Relaxed structures from a DFT study of one He atom on free-standing monolayer 1H-MoS2 with two S vacancies, one in each face and as close as they can be

They can include metastable forms, forms that only their symmetry keeps from distorting, and reference structures, such as a clean host or a free molecule. Many lattices were held, and may come from another functional. Learned potentials proposed many of the starting structures, and made any amorphous part.

A sheet (1 He, 27 Mo and 52 S atoms), relaxed in r2SCAN+rVV10:
80
Lattice="14.2902 8.2505 0 -14.2902 8.2505 0 0 0 17" pbc="T T F"
S -1.54 2.633 4.775
S 1.541 2.633 4.775
S -4.751 2.743 4.773
S 4.753 2.744 4.773
S -9.56 5.52 4.777
S -6.358 5.504 4.775
S -3.165 5.468 4.773
S 0.001 5.461 4.776
S 3.166 5.469 4.773
S 6.359 5.504 4.774
S 9.561 5.52 4.777
S -1.587 8.243 4.774
S 1.588 8.243 4.774
S -11.239 8.268 4.775
S -7.971 8.257 4.773
S -4.763 8.25 4.777
S 4.764 8.251 4.777
S 7.972 8.257 4.774
S 11.24 8.268 4.776
S -6.344 11.005 4.775
S -3.153 11.025 4.773
S 0.001 11.014 4.773
S 3.154 11.025 4.773
S 6.345 11.005 4.775
S -1.509 13.85 4.776
S 1.511 13.85 4.776
Mo -1.421 0.821 6.33
Mo 1.423 0.821 6.33
Mo -3.154 3.623 6.33
Mo 0.001 3.602 6.329
Mo 3.156 3.623 6.329
Mo -6.349 3.666 6.33
Mo 6.35 3.666 6.33
Mo -11.17 6.449 6.33
Mo -7.958 6.425 6.33
Mo -4.757 6.406 6.33
Mo -1.584 6.396 6.329
Mo 1.585 6.396 6.329
Mo 4.758 6.406 6.329
Mo 7.96 6.424 6.33
Mo 11.172 6.449 6.331
Mo -9.574 9.171 6.33
Mo -6.363 9.167 6.33
Mo -3.168 9.178 6.329
Mo 0.001 9.169 6.329
Mo 3.17 9.178 6.329
Mo 6.364 9.167 6.33
Mo 9.576 9.171 6.33
Mo -4.746 11.931 6.33
Mo 4.748 11.931 6.33
Mo -1.56 11.957 6.33
Mo 1.561 11.957 6.33
Mo 0.001 14.859 6.33
S -1.54 2.634 7.884
S 1.541 2.633 7.884
S -4.751 2.744 7.887
S 4.753 2.744 7.886
S -9.56 5.52 7.883
S -6.357 5.504 7.885
S -3.165 5.469 7.886
S 0.001 5.461 7.882
S 3.166 5.469 7.885
S 6.359 5.504 7.885
S 9.561 5.519 7.883
S -1.587 8.242 7.884
S 1.588 8.242 7.884
S -11.239 8.268 7.885
S -7.971 8.257 7.886
S -4.763 8.25 7.882
S 4.764 8.25 7.882
S 7.972 8.257 7.887
S 11.241 8.268 7.885
S -6.344 11.005 7.885
S -3.152 11.025 7.886
S 0.001 11.013 7.886
S 3.154 11.025 7.886
S 6.345 11.005 7.885
S -1.509 13.85 7.885
S 1.511 13.85 7.885
He -0.516 15.522 12.227

A sheet (1 He, 27 Mo and 52 S atoms), relaxed in r2SCAN+rVV10:
80
Lattice="14.2902 8.2505 0 -14.2902 8.2505 0 0 0 17" pbc="T T F"
S -1.541 2.634 5.775
S 1.541 2.633 5.775
S -4.752 2.744 5.774
S 4.752 2.744 5.774
S -9.56 5.52 5.778
S -6.358 5.504 5.776
S -3.165 5.469 5.774
S 0 5.462 5.778
S 3.165 5.469 5.775
S 6.358 5.504 5.776
S 9.56 5.52 5.777
S -1.587 8.243 5.776
S 1.588 8.243 5.776
S -11.239 8.268 5.775
S -7.971 8.258 5.775
S -4.763 8.251 5.779
S 4.764 8.25 5.778
S 7.971 8.258 5.774
S 11.239 8.268 5.775
S -6.344 11.005 5.776
S -3.153 11.025 5.774
S 0 11.014 5.774
S 3.154 11.025 5.774
S 6.345 11.005 5.776
S 1.511 13.85 5.775
S -1.51 13.85 5.775
Mo -1.421 0.822 7.329
Mo 1.422 0.82 7.329
Mo -3.155 3.624 7.33
Mo 0 3.602 7.33
Mo 3.155 3.623 7.331
Mo -6.349 3.666 7.331
Mo 6.349 3.666 7.331
Mo -11.17 6.449 7.33
Mo -7.959 6.425 7.331
Mo -4.757 6.406 7.331
Mo -1.584 6.396 7.331
Mo 1.585 6.396 7.331
Mo 4.758 6.406 7.331
Mo 7.959 6.425 7.33
Mo 11.171 6.45 7.329
Mo -9.575 9.171 7.331
Mo -6.364 9.168 7.331
Mo -3.169 9.178 7.331
Mo 0 9.17 7.331
Mo 3.169 9.178 7.331
Mo 6.364 9.168 7.331
Mo 9.575 9.171 7.33
Mo -4.746 11.931 7.331
Mo 4.747 11.931 7.331
Mo -1.56 11.958 7.33
Mo 1.561 11.957 7.33
Mo 0.002 14.86 7.329
S -1.54 2.633 8.885
S 1.54 2.632 8.885
S -4.752 2.744 8.887
S 4.752 2.744 8.887
S -9.56 5.52 8.883
S -6.358 5.504 8.886
S -3.165 5.469 8.887
S 0 5.461 8.883
S 3.165 5.468 8.887
S 6.359 5.504 8.886
S 9.561 5.52 8.883
S -1.587 8.243 8.886
S 1.587 8.243 8.886
S -11.24 8.268 8.885
S -7.972 8.258 8.887
S -4.763 8.251 8.884
S 4.764 8.25 8.883
S 7.972 8.258 8.887
S 11.241 8.268 8.884
S -6.344 11.005 8.886
S -3.153 11.026 8.887
S 0 11.014 8.887
S 3.153 11.026 8.887
S 6.345 11.005 8.886
S -1.509 13.852 8.884
S 1.51 13.851 8.885
He 0.029 0.05 11.226

A sheet (1 He, 27 Mo and 52 S atoms), relaxed in r2SCAN+rVV10:
80
Lattice="14.2902 8.2505 0 -14.2902 8.2505 0 0 0 17" pbc="T T F"
He 0.028 0.243 5.771
S -1.541 2.633 8.118
S 1.54 2.633 8.118
S -4.752 2.744 8.115
S 4.751 2.744 8.115
S -9.561 5.521 8.12
S -6.359 5.505 8.117
S -3.166 5.469 8.115
S 0 5.462 8.119
S 3.165 5.469 8.116
S 6.358 5.505 8.117
S 9.561 5.521 8.119
S -1.587 8.243 8.116
S 1.587 8.243 8.117
S -11.241 8.269 8.118
S -7.972 8.258 8.116
S -4.764 8.251 8.119
S 4.763 8.251 8.119
S 7.971 8.258 8.115
S 11.24 8.269 8.118
S -6.345 11.006 8.116
S -3.153 11.026 8.115
S 0 11.015 8.115
S 3.153 11.026 8.116
S 6.344 11.006 8.117
S -1.51 13.852 8.118
S 1.51 13.852 8.118
Mo -1.422 0.822 9.673
Mo 1.421 0.821 9.674
Mo -3.155 3.624 9.672
Mo 0 3.603 9.673
Mo 3.154 3.624 9.672
Mo -6.349 3.666 9.672
Mo 6.349 3.666 9.672
Mo -7.959 6.426 9.672
Mo -4.758 6.407 9.671
Mo -1.585 6.396 9.672
Mo 1.584 6.396 9.672
Mo 4.757 6.407 9.672
Mo 7.959 6.426 9.672
Mo -11.171 6.45 9.673
Mo 11.17 6.45 9.672
Mo -9.575 9.172 9.672
Mo -6.364 9.168 9.671
Mo -3.169 9.179 9.671
Mo 0 9.17 9.672
Mo 3.169 9.179 9.672
Mo 6.364 9.168 9.672
Mo 9.574 9.171 9.672
Mo -4.747 11.931 9.671
Mo 4.747 11.931 9.672
Mo -1.561 11.958 9.672
Mo 1.561 11.958 9.672
Mo 0 14.861 9.673
S -1.541 2.634 11.228
S 1.54 2.634 11.228
S -4.752 2.744 11.229
S 4.752 2.744 11.229
S -9.56 5.52 11.225
S -6.358 5.505 11.227
S -3.166 5.47 11.228
S 0 5.463 11.225
S 3.165 5.47 11.228
S 6.358 5.505 11.226
S 9.56 5.52 11.225
S -1.588 8.243 11.226
S 1.587 8.243 11.227
S -11.239 8.269 11.228
S -7.971 8.258 11.228
S -4.763 8.251 11.224
S 4.763 8.251 11.224
S 7.971 8.258 11.228
S 11.239 8.269 11.227
S -6.345 11.006 11.226
S -3.154 11.026 11.228
S 0 11.015 11.229
S 3.153 11.026 11.229
S 6.345 11.006 11.227
S -1.511 13.851 11.227
S 1.51 13.851 11.228
